Relaxed structures from a DFT study of the aqueous equilibrium [Sn(OH)6]²⁻ + C2H2O4 ⇌ [Sn(C2O4)(OH)4]²⁻ + 2 H2O; ligand, in any protonation state: oxalate

They can include metastable forms and fragments. Learned potentials proposed many of the starting structures.

A dissolved species (2 C, 4 H, 8 O and 1 Sn atoms, charge -2, singlet), relaxed in B3LYP-D4 in a continuum of water:
15
pbc="F F F"
Sn 0.228 0.661 0.191
O 0.573 -1.473 0.551
C -0.164 -2.305 -0.093
O -0.103 -3.531 0.002
C -1.21 -1.658 -1.067
O -1.213 -0.375 -1.094
O -1.949 -2.386 -1.731
O -0.308 2.475 -0.591
O 1.65 0.431 -1.271
O -1.29 0.615 1.572
O 1.567 1.167 1.655
H -1.03 2.858 -0.07
H 1.777 1.273 -1.733
H -0.982 0.998 2.407
H 2.454 1.25 1.273

A dissolved species (2 C, 4 H, 8 O and 1 Sn atoms, charge -2, singlet), relaxed in B3LYP-D4 in a continuum of water:
15
pbc="F F F"
Sn 0.257 0.628 0.366
O 0.404 -1.521 0.693
C -0.27 -2.286 -0.089
O -0.29 -3.515 -0.034
C -1.117 -1.549 -1.187
O -1.034 -0.268 -1.179
O -1.793 -2.214 -1.973
O -0.162 2.521 -0.291
O 1.838 0.336 -0.92
O -1.352 0.511 1.635
O 1.473 1.111 1.936
H -0.735 2.496 -1.073
H 2.079 1.187 -1.319
H -1.689 1.404 1.805
H 2.392 1.158 1.63

A dissolved species with 12 outer waters (2 C, 28 H, 20 O and 1 Sn atoms, charge -2, singlet), relaxed in B3LYP-D4 in a continuum of water:
51
pbc="F F F"
Sn -0.143 1.779 0.117
O -0.249 -0.238 0.932
C -0.876 -1.121 0.237
O -1.066 -2.285 0.581
C -1.439 -0.609 -1.129
O -1.252 0.636 -1.37
O -2.019 -1.399 -1.876
O -0.188 3.451 -1.048
O 1.617 1.163 -0.767
O -1.993 2.161 0.957
O 0.79 2.468 1.799
H -1.088 3.828 -1.089
H 1.864 1.784 -1.482
H -1.88 2.462 1.883
H 1.694 2.122 1.883
O 0.856 -2.368 -3.748
H 0.256 -3.005 -3.28
H 1.443 -2.921 -4.286
O -1.11 2.878 3.633
H -0.291 2.759 3.083
H -1.155 3.828 3.812
O -0.876 -3.925 -2.322
H -0.372 -4.271 -1.546
H -1.359 -3.138 -1.993
O 1.782 3.213 -2.834
H 2.439 3.902 -2.652
H 1.002 3.445 -2.263
O 3.357 0.945 1.266
H 4.29 0.927 1.008
H 2.835 1.017 0.421
O -3.764 0.155 1.112
H -4.607 0.573 1.339
H -3.11 0.905 1.046
O 2.428 -3.027 0.423
H 2.247 -2.45 1.2
H 2.401 -2.403 -0.347
O -2.822 -1.759 2.891
H -3.197 -1.058 2.307
H -2.13 -2.156 2.333
O 1.927 -1.139 2.435
H 2.547 -0.451 2.101
H 1.071 -0.862 2.046
O -3.043 4.067 -0.648
H -2.758 3.391 0.023
H -3.168 4.884 -0.142
O 2.352 -1.287 -1.665
H 1.785 -1.603 -2.405
H 1.994 -0.409 -1.376
O 0.595 -4.926 -0.199
H 1.118 -5.695 -0.469
H 1.265 -4.239 0.065

A dissolved species (6 H, 6 O and 1 Sn atoms, charge -2, singlet), relaxed in B3LYP-D4 in a continuum of water:
13
pbc="F F F"
Sn 0.041 0.163 -0.071
O 0.407 2.081 0.667
O -0.275 -0.579 1.87
O 2.078 -0.266 0.158
O -0.314 -1.737 -0.896
O 0.351 0.889 -2.004
O -1.983 0.669 -0.254
H 0.356 2.057 1.634
H -1.215 -0.485 2.082
H 2.236 -1.176 -0.133
H -0.524 -2.348 -0.174
H 1.292 0.807 -2.218
H -2.45 -0.074 -0.663

A dissolved species (6 H, 6 O and 1 Sn atoms, charge -2, singlet), relaxed in B3LYP-D4 in a continuum of water:
13
pbc="F F F"
Sn -0.133 0.103 -0.092
O -0.077 -1.3 -1.647
O -0.11 1.443 1.52
O -0.26 -1.538 1.214
O -2.213 0.279 -0.144
O 1.965 0.172 -0.015
O -0.176 1.618 -1.528
H 0.735 1.866 -1.741
H -2.592 -0.384 0.452
H -0.206 -1.213 2.125
H 2.319 -0.45 -0.669
H 0.808 1.595 1.79
H -0.061 -2.191 -1.266

A dissolved species with 12 outer waters (30 H, 18 O and 1 Sn atoms, charge -2, singlet), relaxed in B3LYP-D4 in a continuum of water:
49
pbc="F F F"
Sn 0.346 0.502 0.059
O 1.944 1.198 1.195
O -1.237 -0.083 -1.192
O 0.3 -1.291 1.116
O 1.599 -0.237 -1.427
O -1.043 1.199 1.486
O 0.374 2.41 -0.844
H 0.671 -2.053 0.624
H -2.074 -0.064 -0.696
H 2.497 0.117 -1.293
H -0.187 2.391 -1.643
H -1.084 2.173 1.429
H 2.013 0.662 2.005
O -3.371 0.09 0.904
H -2.56 0.601 1.2
H -4.138 0.599 1.204
O -1.366 1.748 -3.137
H -1.407 1.02 -2.454
H -2.233 2.178 -3.097
O 4.045 1.271 -0.491
H 3.728 2.044 -1.007
H 3.363 1.211 0.231
O -0.728 0.729 4.099
H -0.557 1.592 4.503
H -0.846 0.92 3.123
O -2.116 -2.287 1.715
H -2.724 -1.552 1.491
H -1.214 -1.895 1.545
O 1.53 -2.594 -2.532
H 2.226 -2.681 -3.198
H 1.617 -1.667 -2.138
O -0.723 4.077 0.922
H -0.305 3.536 0.192
H -1.516 4.465 0.524
O 2.683 3.375 -1.777
H 1.814 3.035 -1.411
H 2.825 4.225 -1.336
O -1.269 -2.392 -2.573
H -1.269 -1.528 -2.076
H -0.314 -2.563 -2.72
O 1.077 -3.803 -0.079
H 1.33 -3.493 -0.977
H 0.117 -4.006 -0.158
O -1.72 -4.06 -0.393
H -1.641 -3.484 -1.192
H -1.958 -3.441 0.339
O 1.541 -0.821 3.468
H 1.13 -1.107 2.61
H 0.83 -0.268 3.859

A dissolved species (2 C, 4 H, 8 O and 1 Sn atoms, charge -2, singlet), relaxed in B3LYP-D4 in a continuum of water:
15
pbc="F F F"
Sn -0.58 -0.308 -0.23
O 1.177 0.675 -1.058
C 2.111 0.998 -0.237
O 3.163 1.558 -0.545
C 1.844 0.631 1.267
O 0.723 0.052 1.501
O 2.695 0.907 2.114
O 0.477 -2.037 -0.555
O -1.504 -0.526 -2.043
O -1.284 1.61 0.022
O -1.908 -1.156 1.079
H -0.012 -2.784 -0.178
H -2.059 0.251 -2.214
H -2.142 1.575 0.473
H -2.702 -1.445 0.602

A dissolved species with 12 outer waters (2 C, 28 H, 20 O and 1 Sn atoms, charge -2, singlet), relaxed in B3LYP-D4 in a continuum of water:
51
pbc="F F F"
Sn 0.198 0.139 0.072
O 2.251 -0.399 0.553
C 2.779 -1.338 -0.141
O 3.93 -1.756 -0.001
C 1.849 -1.967 -1.231
O 2.269 -2.896 -1.924
O 0.681 -1.449 -1.324
O 0.216 1.65 1.467
O -0.323 -1.274 1.462
O 0.906 1.48 -1.327
O -1.697 0.222 -0.706
H 0.199 1.281 2.375
H -1.283 -1.494 1.464
H 1.438 2.16 -0.868
H -1.771 0.968 -1.329
O -3.55 0.874 1.121
H -4.401 0.962 0.667
H -2.897 0.626 0.409
O 5.376 -3.736 -1.301
H 4.785 -3.058 -0.903
H 4.822 -4.176 -1.962
O 0.389 -3.902 -3.719
H 0.861 -4.568 -4.238
H 1.063 -3.551 -3.092
O -2.792 -2.191 -1.222
H -2.394 -1.284 -1.164
H -3.594 -2.084 -1.755
O 2.076 3.381 0.568
H 1.407 2.822 1.043
H 1.64 4.236 0.441
O -2.206 5.329 2.735
H -2.215 6.123 2.18
H -2.109 4.579 2.097
O -1.923 3.224 1
H -1.108 2.694 1.217
H -2.642 2.566 1.102
O 1.088 -3.585 1.522
H 0.588 -2.727 1.492
H 1.945 -3.354 1.909
O -1.366 3.01 -1.812
H -0.496 2.551 -1.742
H -1.607 3.18 -0.875
O 0.155 -0.033 3.817
H -0.055 -0.601 3.028
H -0.676 0.027 4.311
O -3.069 -1.935 1.549
H -3.378 -1.006 1.576
H -3.092 -2.153 0.589
O 2.648 0.427 -3.127
H 2.007 0.812 -2.473
H 3.075 1.195 -3.531
